Relaxed structures: Nb2Ni7

The amount of V in Nb2Ni7 was varied, by putting it in place of one Nb atom in cells of 36 and 18 atoms. In each cell the atoms and the lattice relaxed.

V substituting for Nb in Nb2Ni7 (C2/m), 12.5% V, relaxed in r2SCAN:
36
Lattice="0 7.988 0 4.0186 -3.994 -5.925 -5.0239 -3.994 -5.8117" pbc="T T T"
Nb -0.96 -3.994 -10.171
Ni -0.963 -1.262 -9.668
Ni -0.963 1.262 -9.668
Ni -0.531 -5.284 -7.91
Ni -0.531 -2.704 -7.91
Ni -2.749 -1.261 -7.884
Ni 1.684 -1.261 -7.939
Ni -2.749 1.261 -7.884
Ni 1.684 1.261 -7.939
Nb 1.717 -3.994 -7.469
Nb -2.806 -3.994 -7.408
V -0.56 0 -7.437
Ni -0.503 -3.994 -5.869
Ni -1.628 -1.993 -5.862
Ni 0.622 -1.991 -5.886
Ni 2.887 -1.996 -5.907
Ni 1.744 0 -5.899
Ni -1.628 1.993 -5.862
Ni 0.622 1.991 -5.886
Ni 2.887 1.996 -5.907
Ni -3.892 -1.991 -5.829
Ni -2.742 0 -5.848
Ni -3.892 1.991 -5.829
Ni -5.02 3.994 -5.81
Nb -0.459 0 -4.336
Nb -2.725 3.994 -4.27
Nb 1.795 3.994 -4.337
Ni -2.728 -1.277 -3.794
Ni 1.785 -1.284 -3.845
Ni -2.728 1.277 -3.794
Ni 1.785 1.284 -3.845
Ni -0.483 2.717 -3.821
Ni -0.483 5.271 -3.821
Ni -0.03 -1.283 -2.048
Ni -0.03 1.283 -2.048
Nb -0.046 3.994 -1.569

V substituting for Nb in Nb2Ni7 (C2/m), 12.5% V, relaxed in PBEsol:
36
Lattice="0 7.9505 0 3.9943 -3.9753 -5.8957 -5.027 -3.9753 -5.8057" pbc="T T T"
Nb -0.993 -3.975 -10.144
Ni -0.996 -1.258 -9.641
Ni -0.996 1.258 -9.641
Ni -0.54 -5.259 -7.887
Ni -0.54 -2.691 -7.887
Ni -2.756 -1.257 -7.867
Ni 1.673 -1.257 -7.91
Ni -2.756 1.257 -7.867
Ni 1.673 1.257 -7.91
Nb -2.809 -3.975 -7.389
Nb 1.702 -3.975 -7.436
V -0.569 0 -7.404
Ni -0.516 -3.975 -5.851
Ni 0.605 -1.981 -5.865
Ni 2.865 -1.987 -5.881
Ni 1.726 0 -5.876
Ni 0.605 1.981 -5.865
Ni 2.865 1.987 -5.881
Ni -3.898 -1.981 -5.82
Ni -1.64 -1.984 -5.847
Ni -2.75 0 -5.837
Ni -3.898 1.981 -5.82
Ni -1.64 1.984 -5.847
Ni -5.023 3.975 -5.804
Nb -0.477 0 -4.323
Nb -2.738 3.975 -4.266
Nb 1.772 3.975 -4.321
Ni -2.741 -1.271 -3.789
Ni 1.762 -1.278 -3.828
Ni -2.741 1.271 -3.789
Ni 1.762 1.278 -3.828
Ni -0.501 2.703 -3.809
Ni -0.501 5.248 -3.809
Ni -0.025 -1.277 -2.041
Ni -0.025 1.277 -2.041
Nb -0.041 3.975 -1.561

V substituting for Nb in Nb2Ni7 (C2/m), 12.5% V, relaxed in HSE06 (doubtful: the cells may differ in a second way, such as a distortion that only some of them made, so their differences needn't come from the stated change):
36
Lattice="0 8.0505 0 4.1613 -4.0253 -6.1034 -4.7366 -4.0253 -5.6708" pbc="T T T"
Nb -0.48 -4.025 -10.155
Ni -0.464 -1.246 -9.689
Ni -0.464 1.246 -9.689
Ni 1.803 -1.244 -8.044
Ni 1.803 1.244 -8.044
Ni -0.381 -5.29 -7.938
Ni -0.381 -2.76 -7.938
Ni -2.539 -1.248 -7.826
Ni -2.539 1.248 -7.826
Nb 1.88 -4.025 -7.613
V -0.333 0 -7.573
Nb -2.579 -4.025 -7.4
Ni 2.905 -2.197 -6.042
Ni 0.665 -1.783 -5.957
Ni 2.127 0 -6.002
Ni 0.665 1.783 -5.957
Ni 2.905 2.197 -6.042
Ni -0.077 -4.025 -5.899
Ni -1.539 -2.224 -5.816
Ni -2.288 0 -5.793
Ni -1.539 2.224 -5.816
Ni -3.757 -1.818 -5.715
Ni -3.757 1.818 -5.715
Ni -4.563 4.025 -5.677
Nb 2.037 4.025 -4.373
Nb -0.193 0 -4.296
Nb -2.414 4.025 -4.164
Ni 2.033 -1.268 -3.939
Ni 2.033 1.268 -3.939
Ni -0.169 2.766 -3.837
Ni -0.169 5.284 -3.837
Ni -2.4 -1.265 -3.719
Ni -2.4 1.265 -3.719
Ni -0.092 -1.271 -2.055
Ni -0.092 1.271 -2.055
Nb -0.053 4.025 -1.62

V substituting for Nb in Nb2Ni7 (C2/m), 25% V, relaxed in r2SCAN (doubtful):
18
Lattice="-4.4949 0 0.0809 -2.2475 3.9978 0.0404 -0.9357 0 -11.6931" pbc="T T T"
Ni -5.383 0.006 -11.585
Ni -4.294 2.026 -11.59
Ni -6.541 1.983 -11.55
Nb -3.115 0.006 -10.069
Ni -5.358 1.254 -9.505
Ni -3.111 2.756 -9.546
Ni -2.816 1.254 -7.827
Ni -5.063 2.755 -7.786
V -5.085 0.006 -7.325
Ni -2.921 0.006 -5.808
Ni -1.571 1.871 -5.847
Ni -3.818 2.138 -5.806
Nb -0.485 0.006 -4.304
Ni -2.739 1.29 -3.766
Ni -4.986 2.72 -3.725
Ni -2.262 2.72 -1.98
Ni -4.51 1.29 -1.939
Nb -2.272 0.006 -1.51

V substituting for Nb in Nb2Ni7 (C2/m), 25% V, relaxed in PBEsol:
18
Lattice="-4.4909 0 0.0507 -2.2454 3.971 0.0253 -1.013 0 -11.6719" pbc="T T T"
Ni -5.479 0.006 -11.595
Ni -4.384 2.009 -11.594
Ni -2.139 1.974 -11.619
Nb -3.217 0.006 -10.063
Ni -3.217 2.729 -9.552
Ni -5.463 1.254 -9.527
Ni -2.819 1.256 -7.825
Ni -5.065 2.727 -7.8
V -5.09 0.006 -7.339
Ni -2.963 0.006 -5.816
Ni -1.582 1.841 -5.842
Ni -3.827 2.141 -5.816
Nb -0.514 0.006 -4.293
Ni -2.77 1.283 -3.775
Ni -5.015 2.7 -3.75
Ni -4.512 1.284 -1.965
Ni -2.266 2.699 -1.99
Nb -2.279 0.006 -1.515
